Relaxed crystal structures

Ti32ON40 (I4/m), no spin, relaxed in r2SCAN:
{"group": "I4/m", "cell": {"a": 9.477, "c": 16.478}, "sites": [["O", "2a", 0, 0, 0], ["N", "4e", 0, 0, 0.2514], ["N", "4e", 0, 0, 0.4575], ["N", "8g", 0, 0.5, 0.1254], ["Ti", "8h", 0.2043, 0.0988, 0], ["Ti", "16i", 0.1951, 0.0928, 0.2507], ["Ti", "8h", 0.6871, 0.5888, 0], ["Ti", "16i", 0.7022, 0.0965, 0.1243], ["Ti", "16i", 0.688, 0.0886, 0.3739], ["N", "8h", 0.3939, 0.2095, 0], ["N", "16i", 0.3978, 0.2134, 0.2492], ["N", "8h", 0.8992, 0.7154, 0], ["N", "16i", 0.8968, 0.211, 0.125], ["N", "16i", 0.8972, 0.2192, 0.3735]]}

Ti32BN40 (P1), no spin, relaxed in r2SCAN:
{"group": "P1", "cell": {"a": 9.422, "b": 9.425, "c": 10.596, "alpha": 63.68, "beta": 63.98, "gamma": 90.19}, "sites": [["B", "1a", 0.8267, 0.8201, 0.5793], ["Ti", "1a", 0.2047, 0.0981, -0.0083], ["Ti", "1a", 0.9046, 0.2086, -0.0052], ["Ti", "1a", 0.8016, 0.9043, -0.0046], ["Ti", "1a", 0.0978, 0.7967, -0.0041], ["Ti", "1a", 0.6918, 0.5864, 0.0027], ["Ti", "1a", 0.4049, 0.6991, 0.0031], ["Ti", "1a", 0.3022, 0.4086, 0.0005], ["Ti", "1a", 0.5898, 0.3015, 0.0011], ["Ti", "1a", 0.5608, 0.9684, 0.2483], ["Ti", "1a", 0.2684, 0.0723, 0.2552], ["Ti", "1a", 0.1793, 0.7801, 0.261], ["Ti", "1a", 0.4727, 0.6746, 0.251], ["Ti", "1a", 0.0716, 0.4671, 0.2522], ["Ti", "1a", 0.7834, 0.5626, 0.251], ["Ti", "1a", 0.6827, 0.2795, 0.249], ["Ti", "1a", 0.9723, 0.1793, 0.2479], ["Ti", "1a", 0.8772, 0.8756, 0.2549], ["Ti", "1a", 0.6404, 0.9607, 0.5041], ["Ti", "1a", 0.539, 0.6469, 0.5085], ["Ti", "1a", 0.8514, 0.5416, 0.5045], ["Ti", "1a", 0.4519, 0.3423, 0.4968], ["Ti", "1a", 0.1624, 0.4488, 0.4978], ["Ti", "1a", 0.0596, 0.1578, 0.5015], ["Ti", "1a", 0.3424, 0.0558, 0.4979], ["Ti", "1a", 0.3168, 0.7165, 0.753], ["Ti", "1a", 0.0329, 0.8254, 0.7402], ["Ti", "1a", 0.9365, 0.5389, 0.7386], ["Ti", "1a", 0.2199, 0.4264, 0.7488], ["Ti", "1a", 0.8282, 0.2223, 0.7479], ["Ti", "1a", 0.5327, 0.321, 0.7501], ["Ti", "1a", 0.4239, 0.0319, 0.7494], ["Ti", "1a", 0.7078, 0.9382, 0.7566], ["N", "1a", 0.7609, 0.7544, 0.5063], ["N", "1a", 0.8504, 0.0019, 0.512], ["N", "1a", 0.835, 0.733, 0.7315], ["N", "1a", -0.0033, -0.0037, 0.0071], ["N", "1a", 0.4989, 0.4987, 0.0022], ["N", "1a", 0.396, 0.2109, -0.0012], ["N", "1a", 0.7905, 0.3977, -0.0038], ["N", "1a", 0.6054, 0.79, -0.002], ["N", "1a", 0.2089, 0.6044, -0.0007], ["N", "1a", 0.8962, 0.7107, -0.0022], ["N", "1a", 0.288, 0.8961, -0.0002], ["N", "1a", 0.1019, 0.2902, 0.0019], ["N", "1a", 0.7093, 0.1023, 0.0014], ["N", "1a", 0.3733, 0.873, 0.2533], ["N", "1a", 0.8746, 0.3709, 0.2533], ["N", "1a", 0.7758, 0.0748, 0.2503], ["N", "1a", 0.1626, 0.2686, 0.2533], ["N", "1a", 0.9737, 0.6744, 0.2517], ["N", "1a", 0.5877, 0.4799, 0.2464], ["N", "1a", 0.2736, 0.5872, 0.2491], ["N", "1a", 0.6761, 0.7759, 0.2519], ["N", "1a", 0.4774, 0.1626, 0.2487], ["N", "1a", 0.0823, 0.9791, 0.2406], ["N", "1a", 0.2531, 0.2502, 0.4978], ["N", "1a", 0.1562, 0.9697, 0.4999], ["N", "1a", 0.5419, 0.1476, 0.4998], ["N", "1a", 0.3566, 0.5405, 0.5004], ["N", "1a", 0.9597, 0.3499, 0.5012], ["N", "1a", 0.6472, 0.4612, 0.5], ["N", "1a", 0.0461, 0.631, 0.499], ["N", "1a", 0.462, 0.8521, 0.5002], ["N", "1a", 0.1235, 0.628, 0.7462], ["N", "1a", 0.625, 0.1265, 0.7486], ["N", "1a", 0.5163, 0.837, 0.7531], ["N", "1a", 0.9131, 0.0216, 0.7502], ["N", "1a", 0.7283, 0.413, 0.7495], ["N", "1a", 0.3347, 0.2298, 0.749], ["N", "1a", 0.0215, 0.3341, 0.7507], ["N", "1a", 0.4141, 0.5229, 0.7514], ["N", "1a", 0.2257, 0.9148, 0.7491]]}
